Relaxed crystal structures

CaMnNiGe2 (P4/nmm), relaxed in r2SCAN:
{"group": "P4/nmm", "origin": 2, "cell": {"a": 4.082, "c": 10.526}, "sites": [["Mn", "2a", 0.75, 0.25, 0], ["Ni", "2b", 0.75, 0.25, 0.5], ["Ca", "2c", 0.25, 0.25, 0.7366], ["Ge", "2c", 0.25, 0.25, 0.1421], ["Ge", "2c", 0.25, 0.25, 0.3891]]}

MnZnGaGe2 (Cmme), relaxed in r2SCAN:
{"group": "Cmme", "cell": {"a": 7.92, "b": 7.804, "c": 5.555}, "sites": [["Mn", "4g", 0, 0.25, 0.2548], ["Ge", "4c", 0, 0, 0], ["Ge", "4f", 0.25, 0.25, 0.5], ["Zn", "4e", 0.25, 0.25, 0], ["Ga", "4d", 0, 0, 0.5]]}

MnNiGaGe2 (P4/nmm), relaxed in r2SCAN:
{"group": "P4/nmm", "origin": 2, "cell": {"a": 4.048, "c": 9.208}, "sites": [["Ga", "2a", 0.75, 0.25, 0], ["Ni", "2c", 0.25, 0.25, 0.156], ["Ge", "4f", 0.75, 0.25, 0.3019], ["Mn", "2c", 0.25, 0.25, 0.4987]]}

LiMnCuGe2 (P4/nmm), relaxed in r2SCAN:
{"group": "P4/nmm", "origin": 2, "cell": {"a": 3.965, "c": 10.676}, "sites": [["Mn", "2a", 0.75, 0.25, 0], ["Cu", "2b", 0.75, 0.25, 0.5], ["Li", "2c", 0.25, 0.25, 0.7244], ["Ge", "2c", 0.25, 0.25, 0.1449], ["Ge", "2c", 0.25, 0.25, 0.3706]]}

MnNiCuGe2 (Pmma), relaxed in r2SCAN:
{"group": "Pmma", "cell": {"a": 5.181, "b": 3.946, "c": 6.889}, "sites": [["Ni", "2e", 0.25, 0, 0.3138], ["Cu", "2a", 0, 0, 0], ["Mn", "2d", 0, 0.5, 0.5], ["Ge", "2e", 0.25, 0, 0.6681], ["Ge", "2f", 0.25, 0.5, 0.1294]]}

CaMnPtGe2 (P4/nmm), relaxed in r2SCAN:
{"group": "P4/nmm", "origin": 2, "cell": {"a": 4.236, "c": 10.663}, "sites": [["Mn", "2a", 0.75, 0.25, 0], ["Ge", "2b", 0.75, 0.25, 0.5], ["Ca", "2c", 0.25, 0.25, 0.7463], ["Ge", "2c", 0.25, 0.25, 0.1393], ["Pt", "2c", 0.25, 0.25, 0.3749]]}

NaMnZnGe2 (P4/nmm), relaxed in r2SCAN:
{"group": "P4/nmm", "origin": 2, "cell": {"a": 4.118, "c": 11.157}, "sites": [["Mn", "2a", 0.75, 0.25, 0], ["Ge", "2b", 0.75, 0.25, 0.5], ["Na", "2c", 0.25, 0.25, 0.7581], ["Ge", "2c", 0.25, 0.25, 0.1367], ["Zn", "2c", 0.25, 0.25, 0.3542]]}

NaMnBeGe2 (P4/nmm), relaxed in r2SCAN:
{"group": "P4/nmm", "origin": 2, "cell": {"a": 4.035, "c": 10.487}, "sites": [["Mn", "2a", 0.75, 0.25, 0], ["Ge", "2b", 0.75, 0.25, 0.5], ["Na", "2c", 0.25, 0.25, 0.7395], ["Ge", "2c", 0.25, 0.25, 0.1511], ["Be", "2c", 0.25, 0.25, 0.369]]}

NaMgMnGe2 (P4/nmm), relaxed in r2SCAN:
{"group": "P4/nmm", "origin": 2, "cell": {"a": 4.154, "c": 12.004}, "sites": [["Mn", "2a", 0.75, 0.25, 0], ["Ge", "2b", 0.75, 0.25, 0.5], ["Na", "2c", 0.25, 0.25, 0.7877], ["Ge", "2c", 0.25, 0.25, 0.128], ["Mg", "2c", 0.25, 0.25, 0.3483]]}

NaMnCdGe2 (P21/m), relaxed in r2SCAN:
{"group": "P2_1/m", "cell": {"a": 4.424, "b": 4.061, "c": 11.809, "beta": 93.73}, "sites": [["Na", "2e", 0.2002, 0.25, 0.2782], ["Mn", "2e", 0.7501, 0.25, 0.5049], ["Cd", "2e", 0.3343, 0.25, 0.8466], ["Ge", "2e", 0.2708, 0.25, 0.624], ["Ge", "2e", 0.8289, 0.25, 0.9876]]}
